Relaxed surfaces of LaCo2Al9 (P6/mmm)

Miller indices refer to the conventional cell with roughly a = 7.9 Å, c = 3.9 Å. A slab's termination, or an adsorbate's site, needn't be the most stable one. Unless it was free, the lattice is the bulk crystal's, which may come from another functional.

A (10-10) slab (36 Al, 8 Co and 4 La atoms, net moment 1.7 μB), relaxed in r2SCAN with the first 16 atoms held:
48
Lattice="7.7639 0 0 0 8.1208 0 0 0 29.7057" pbc="T T F"
Co 0 0 12.509
Co 3.882 0 12.509
Al 1.941 1.352 13.289
Al 5.823 1.352 13.289
Al 1.941 6.769 13.289
Al 5.823 6.769 13.289
Al 0 0 14.853
Al 3.882 0 14.853
La 1.941 4.06 14.853
La 5.823 4.06 14.853
Al 1.941 1.352 16.416
Al 5.823 1.352 16.416
Al 1.941 6.769 16.416
Al 5.823 6.769 16.416
Co 0 0 17.197
Co 3.882 0 17.197
Al 7.762 4.06 7.966
La 7.763 0 8.605
Al 2.008 2.656 9.418
Al 5.756 2.655 9.417
Al 2.008 5.465 9.418
Al 5.756 5.466 9.417
Co 3.882 4.06 10.2
Co 0 4.06 10.306
Al 2.044 0 10.901
Al 5.719 0 10.901
Al 0 2.03 11.405
Al 0 6.091 11.405
Al 3.882 2.098 11.455
Al 3.882 6.023 11.455
Al 1.945 4.06 11.753
Al 5.819 4.06 11.752
Al 1.937 4.06 17.954
Al 5.827 4.06 17.953
Al 3.882 2.03 18.301
Al 0 2.098 18.251
Al 0 6.023 18.251
Al 3.882 6.091 18.301
Al 1.837 0 18.804
Al 5.926 0 18.804
Co 3.882 4.06 19.4
Co 0 4.06 19.506
Al 1.874 2.655 20.289
Al 5.89 2.656 20.288
Al 1.874 5.466 20.289
Al 5.89 5.465 20.288
La 3.881 0 21.101
Al 3.88 4.06 21.739

A (10-10) slab (18 Al, 4 Co and 2 La atoms, net moment 0.6 μB), relaxed in r2SCAN with the first 10 atoms held:
24
Lattice="3.8819 0 0 0 8.1208 0 0 0 28.1422" pbc="T T F"
Al 1.941 1.352 11.726
Al 1.941 6.769 11.726
Al 0 0 13.289
La 1.941 4.06 13.289
Al 1.941 1.352 14.853
Al 1.941 6.769 14.853
Co 0 0 15.634
Al 1.941 4.06 16.416
Al 0 2.03 16.806
Al 0 6.091 16.806
Al 1.941 2.718 7.975
Al 1.941 5.403 7.975
Co 0 4.06 8.642
Al 1.941 0 9.27
Al 0 2.018 9.786
Al 0 6.103 9.786
Al 1.941 4.06 10.269
Co 0 0 10.953
Al 1.941 0 17.287
Co 0 4.06 17.902
Al 1.941 2.661 18.764
Al 1.941 5.46 18.764
Al 0 4.06 20.268
La 1.941 0 20.605

A (30-31) slab (54 Al, 12 Co and 6 La atoms, net moment 2.7 μB), relaxed in r2SCAN with the first 27 atoms held:
72
Lattice="8.1208 0 0 4.0604 13.6046 0 0 0 27.6805" pbc="T T F"
Co 8.121 0.899 11.834
Co 4.06 5.434 11.834
Al 4.06 9.969 11.834
Al 4.06 2.965 12.167
Al 2.708 7.499 12.169
Al 5.413 7.499 12.169
Al 2.03 4.828 12.837
Al 6.091 4.828 12.837
La 8.121 11.631 12.837
Al 1.352 2.157 13.505
Al 6.769 2.157 13.505
Al 8.121 6.691 13.507
Co 8.121 4.222 13.84
Co 4.06 8.757 13.84
Al 4.06 13.292 13.84
Al 4.06 6.288 14.174
Al 5.413 10.822 14.175
Al 10.829 10.822 14.175
La 4.06 1.349 14.844
Al 6.091 8.151 14.844
Al 10.151 8.151 14.844
Al 6.769 5.48 15.512
Al 9.473 5.48 15.512
Al 8.121 10.014 15.514
Al 8.121 3.01 15.847
Co 8.121 7.545 15.847
Co 4.06 12.08 15.847
Al 4.06 3.043 7.911
Al 2.65 0.662 8.149
Al 5.471 0.662 8.149
Co 8.121 12.218 8.131
La 8.121 2.767 8.463
Al 5.985 11.589 8.7
Al 10.257 11.589 8.7
Al 8.121 9.921 8.931
Al 4.06 13.479 9.405
Al 5.528 9.051 9.698
Al 10.714 9.051 9.698
Al 4.06 6.694 9.818
Co 4.06 11.067 9.871
Co 4.06 2.017 9.987
Al 2.653 4.191 10.114
Al 5.468 4.191 10.114
Al 8.121 13.202 10.216
La 8.121 6.746 10.303
Al 2.049 1.394 10.902
Al 6.072 1.394 10.902
Al 8.121 3.399 11.505
Al 5.399 12.388 11.506
Al 10.842 12.388 11.506
Al 1.353 0.556 16.177
Al 6.768 0.556 16.177
Al 4.06 9.562 16.151
Al 6.146 11.526 16.768
Al 10.095 11.526 16.768
La 4.06 6.258 17.367
Al 8.121 13.368 17.354
Al 6.716 8.787 17.591
Al 9.526 8.787 17.591
Co 8.121 1.898 17.798
Al 8.121 6.264 17.859
Co 8.121 10.87 17.883
Al 1.474 3.914 17.977
Al 6.647 3.914 17.977
Al 4.06 13.089 18.279
Al 4.06 3.03 18.731
Al 1.922 1.382 18.969
Al 6.199 1.382 18.969
La 4.06 10.165 19.127
Al 6.738 12.315 19.391
Al 9.504 12.315 19.391
Co 4.06 0.736 19.513

A (20-21) slab (72 Al, 16 Co and 8 La atoms, net moment 3 μB), relaxed in r2SCAN with the first 38 atoms held:
96
Lattice="11.235 0 0 5.3652 15.1439 0 0 0 26.0646" pbc="T T F"
Al 2.066 3.705 11.585
Al 12.324 6.227 11.585
Al 10.366 11.277 11.585
Al 9.389 13.799 11.585
Al 10.983 2.08 11.729
Al 3.898 5.866 11.729
Al 9.515 5.866 11.729
Al 8.048 9.652 11.729
Al 6.58 13.437 11.729
Al 12.198 13.437 11.729
Al 8.664 0.454 11.874
Al 6.706 5.504 11.874
Al 5.729 8.026 11.874
Al 15.007 13.076 11.874
Co 8.048 7.474 12.598
Co 16.348 15.046 12.598
Al 2.066 0.801 12.744
Al 10.366 8.373 12.744
La 6.706 2.599 13.032
La 3.772 10.171 13.032
Al 11.346 4.398 13.321
Al 8.412 11.97 13.321
Co 2.43 5.297 13.467
Co 10.73 12.869 13.467
Al 4.749 4.745 14.191
Al 3.772 7.267 14.191
Al 13.049 12.317 14.191
Al 12.072 14.839 14.191
Al 2.43 3.119 14.335
Al 6.58 6.905 14.335
Al 12.198 6.905 14.335
Al 10.73 10.691 14.335
Al 9.263 14.477 14.335
Al 14.88 14.477 14.335
Al 11.346 1.494 14.48
Al 9.389 6.544 14.48
Al 8.412 9.065 14.48
Al 6.454 14.116 14.48
La 15.761 14.827 7.331
Co 8.173 3.166 8.479
Co 5.234 10.741 8.479
Al 5.856 2.326 8.74
Al 14.196 9.804 8.75
Al 10.597 2.577 8.89
Al 6.625 12.813 8.893
Al 6.733 4.896 8.99
Al 9.564 5.184 8.976
Al 5.344 8.493 8.985
Al 7.616 10.187 8.983
Al 12.49 4.867 9.137
Al 9.555 12.398 9.132
Al 8.133 0.99 9.162
Al 14.98 12.328 9.159
Al 4.01 4.349 9.434
Al 2.962 7.067 9.432
Al 12.274 11.893 9.432
Al 11.211 14.627 9.436
La 2.516 1.007 9.575
La 10.922 8.551 9.603
Co 5.308 6.414 10.008
Al 7.7 7.339 10.028
Co 13.605 13.982 9.98
Al 16.001 14.912 10.217
Al 8.67 3.356 10.78
Al 5.73 10.939 10.783
Co 10.978 4.239 10.872
Co 8.03 11.838 10.871
Co 2.448 0.932 15.194
Co 10.735 8.532 15.192
Al 4.748 1.832 15.282
Al 13.043 9.415 15.285
Al 11.078 13.003 15.848
Al 2.778 5.432 16.036
Co 5.17 6.356 16.057
Co 13.474 13.933 16.085
La 10.791 4.22 16.462
La 7.962 11.764 16.49
Al 9.439 0.878 16.633
Al 7.516 5.704 16.632
Al 6.468 8.422 16.63
Al 15.867 13.288 16.629
Al 0.923 0.373 16.933
Al 6.733 0.443 16.906
Al 9.223 7.904 16.928
Al 13.58 11.781 16.903
Al 2.862 2.584 17.081
Al 5.134 4.278 17.079
Al 12.149 7.587 17.089
Al 3.745 7.874 17.075
Al 11.116 10.194 17.175
Al 9.218 15.101 17.172
Al 7.517 2.967 17.315
Al 4.622 10.445 17.325
Co 5.244 2.03 17.586
Co 13.54 9.605 17.586
La 11.317 13.088 18.734

A (0001) slab (27 Al, 6 Co and 3 La atoms, net moment 0.6 μB), relaxed in r2SCAN with the first 12 atoms held:
36
Lattice="8.1208 0 0 -4.0604 7.0329 0 0 0 25.3448" pbc="T T F"
La 0 0 11.702
Al 2.708 1.564 11.702
Al 5.413 1.564 11.702
Al 0 3.127 11.702
Al 4.06 3.906 11.702
Al -1.352 5.469 11.702
Al 1.352 5.469 11.702
Al 4.06 0 13.643
Co 4.06 2.344 13.643
Al -2.03 3.516 13.643
Al 2.03 3.516 13.643
Co 0 4.689 13.643
La 0 0 6.783
Al 2.421 1.398 8.223
Al 5.7 1.398 8.223
Al 0 2.795 8.223
Al 4.06 4.238 8.223
Al -1.64 5.635 8.223
Al 1.64 5.635 8.223
Co 4.06 2.344 9.709
Co 0 4.689 9.709
Al 4.06 0 9.936
Al -2.03 3.516 9.936
Al 2.03 3.516 9.936
Al 2.387 1.378 15.245
Al 5.734 1.378 15.245
Al 0 2.756 15.245
Al 4.06 4.277 15.245
Al -1.674 5.655 15.245
Al 1.674 5.655 15.245
Co 4.06 2.344 16.644
Co 0 4.689 16.644
La 0 0 16.879
Al 4.06 0 17.061
Al -2.03 3.516 17.061
Al 2.03 3.516 17.061

A (10-11) slab (36 Al, 8 Co and 4 La atoms, net moment 0.6 μB), relaxed in r2SCAN with the first 19 atoms held:
48
Lattice="8.1208 0 0 4.0604 8.0331 0 0 0 29.0462" pbc="T T F"
Al 2.708 4.183 12.162
Al 5.413 4.183 12.162
Co 8.121 7.857 12.351
La 8.121 2.814 12.918
Al 6.091 6.83 12.918
Al 10.151 6.83 12.918
Co 4.06 5.804 13.484
Al 2.708 1.445 13.673
Al 5.413 1.445 13.673
Al 8.121 0.076 14.429
Al 4.06 3.752 14.617
Al 8.121 7.427 14.805
Al 5.413 6.059 15.561
Al 10.829 6.059 15.561
Co 4.06 1.699 15.75
Al 2.03 0.673 16.316
Al 6.091 0.673 16.316
La 8.121 4.69 16.316
Co 4.06 7.68 16.883
Al 4.06 0.17 8.08
La 8.121 0.333 8.546
Al 8.121 3.586 8.848
Al 2.546 2.374 9.034
Al 5.575 2.374 9.034
Co 8.121 6.035 9.108
Al 5.962 5.123 9.372
Al 10.279 5.123 9.372
Co 4.06 3.959 10.125
Al 6.676 7.678 10.35
Al 9.566 7.678 10.35
Al 4.06 6.34 11.044
Al 4.06 1.897 11.278
Al 8.121 5.547 11.423
Al 2.67 3.244 17.085
Al 5.45 3.244 17.085
Al 8.121 1.932 17.787
Al 4.06 5.534 17.845
Al 4.06 1.06 18.15
Al 5.491 7.72 18.932
Al 10.751 7.72 18.932
Co 4.06 3.472 19.078
Al 5.773 4.976 19.785
Al 10.469 4.976 19.785
Al 2.207 2.203 19.855
Al 5.914 2.203 19.855
Co 8.121 1.401 20.016
Al 8.121 3.763 20.165
La 8.121 6.982 20.519
